Relaxed crystal structures

Th3Ni4In13 (Pm-3n), relaxed in r2SCAN:
{"group": "Pm-3n", "cell": {"a": 9.593}, "sites": [["Th", "6c", 0.25, 0, 0.5], ["Ni", "8e", 0.25, 0.25, 0.25], ["In", "2a", 0, 0, 0], ["In", "24k", 0, 0.1556, 0.3021]]}

Sr6NiIn2 (P-62m), relaxed in r2SCAN:
{"group": "P-62m", "cell": {"a": 9.428, "c": 4.363}, "sites": [["Sr", "3f", 0.2365, 0, 0], ["Sr", "3g", 0.5839, 0, 0.5], ["Ni", "1b", 0, 0, 0.5], ["In", "2c", "1/3", "2/3", 0]]}

NiPt2In6 (I4/mmm), relaxed in r2SCAN:
{"group": "I4/mmm", "cell": {"a": 4.466, "c": 19.08}, "sites": [["Ni", "2a", 0, 0, 0], ["Pt", "4e", 0, 0, 0.3351], ["In", "8g", 0, 0.5, 0.0789], ["In", "4d", 0, 0.5, 0.25]]}

Ba6NiIn2 (P21/c), relaxed in r2SCAN:
{"group": "P2_1/n", "cell": {"a": 8.038, "b": 8.936, "c": 11.651, "beta": 90.6}, "sites": [["Ni", "2a", 0, 0, 0], ["In", "4e", 0.4661, 0.0982, 0.2523], ["Ba", "4e", 0.6036, 0.4772, 0.2516], ["Ba", "4e", 0.1743, 0.3072, 0.0555], ["Ba", "4e", 0.186, 0.327, 0.4475]]}

Sr6NiIn2 (P-62m), relaxed in PBEsol:
{"group": "P-62m", "cell": {"a": 9.295, "c": 4.271}, "sites": [["Sr", "3f", 0.2367, 0, 0], ["Sr", "3g", 0.5872, 0, 0.5], ["Ni", "1b", 0, 0, 0.5], ["In", "2c", "1/3", "2/3", 0]]}

Ba6NiIn2 (P-62m), relaxed in PBEsol:
{"group": "P-62m", "cell": {"a": 9.567, "c": 4.429}, "sites": [["Ba", "3f", 0.2386, 0, 0], ["Ba", "3g", 0.5921, 0, 0.5], ["Ni", "1b", 0, 0, 0.5], ["In", "2c", "1/3", "2/3", 0]]}

Ca5Ni2In (I4/mcm), relaxed in r2SCAN:
{"group": "I4/mcm", "cell": {"a": 7.754, "c": 14.53}, "sites": [["Ca", "4c", 0, 0, 0], ["Ca", "16l", 0.1724, 0.6724, 0.1348], ["Ni", "8h", 0.3948, 0.8948, 0], ["In", "4a", 0, 0, 0.25]]}

Sr8In3 (P-1), relaxed in r2SCAN:
{"group": "P-1", "cell": {"a": 10.296, "b": 10.338, "c": 10.398, "alpha": 98.97, "beta": 101.07, "gamma": 119.83}, "sites": [["In", "1a", 0, 0, 0], ["In", "1h", 0.5, 0.5, 0.5], ["In", "2i", 0.6762, 0.339, 0.0252], ["In", "2i", 0.8279, 0.1658, 0.4998], ["Sr", "2i", 0.3299, 0.3806, 0.1118], ["Sr", "2i", 0.7018, -0.0072, 0.1122], ["Sr", "2i", 0.0833, 0.7331, 0.1061], ["Sr", "2i", 0.7747, 0.6491, 0.2994], ["Sr", "2i", 0.0365, 0.4385, 0.3299], ["Sr", "2i", 0.5469, 0.2124, 0.295], ["Sr", "2i", 0.1228, 0.0981, 0.3525], ["Sr", "2i", 0.4687, 0.7997, 0.353]]}

Sr4NiIn (P-1), relaxed in r2SCAN:
{"group": "P-1", "cell": {"a": 10.223, "b": 10.605, "c": 10.157, "alpha": 104.97, "beta": 93.35, "gamma": 122.47}, "sites": [["Ni", "2i", 0.0562, -0.0645, 0.0016], ["Ni", "2i", 0.5957, 0.5226, 0.585], ["In", "2i", 0.6701, 0.346, 0.0451], ["In", "2i", 0.8192, 0.1582, 0.5033], ["Sr", "2i", 0.3044, 0.3318, 0.0745], ["Sr", "2i", 0.6883, 1.0478, 0.1028], ["Sr", "2i", 0.0678, 0.7082, 0.1199], ["Sr", "2i", 0.7424, 0.627, 0.3527], ["Sr", "2i", 0.0668, 0.4413, 0.3332], ["Sr", "2i", 0.4777, 0.2045, 0.3291], ["Sr", "2i", 0.0345, 0.0535, 0.2961], ["Sr", "2i", 0.4697, 0.7929, 0.3153]]}

Ca6NiIn (P21/m), relaxed in r2SCAN:
{"group": "P2_1/m", "cell": {"a": 8.292, "b": 9.871, "c": 6.598, "beta": 86.65}, "sites": [["In", "2e", 0.8796, 0.25, 0.4476], ["Ni", "2e", 0.3731, 0.25, 0.0517], ["Ca", "2e", 0.0555, 0.25, 0.8895], ["Ca", "2e", 0.522, 0.25, 0.6522], ["Ca", "4f", 0.1927, 0.063, 0.3489], ["Ca", "4f", 0.6511, 0.0696, 0.1526]]}

NiPd4In5 (P4/mmm), relaxed in r2SCAN:
{"group": "P4/mmm", "cell": {"a": 3.217, "c": 16.403}, "sites": [["Ni", "1a", 0, 0, 0], ["Pd", "2g", 0, 0, 0.1933], ["Pd", "2g", 0, 0, 0.3976], ["In", "2h", 0.5, 0.5, 0.092], ["In", "2h", 0.5, 0.5, 0.2958], ["In", "1d", 0.5, 0.5, 0.5]]}

Er5Ni2In (I4/mcm), relaxed in r2SCAN:
{"group": "I4/mcm", "cell": {"a": 7.571, "c": 13.176}, "sites": [["Er", "4c", 0, 0, 0], ["Er", "16l", 0.1602, 0.6602, 0.1337], ["Ni", "8h", 0.3732, 0.8732, 0], ["In", "4a", 0, 0, 0.25]]}
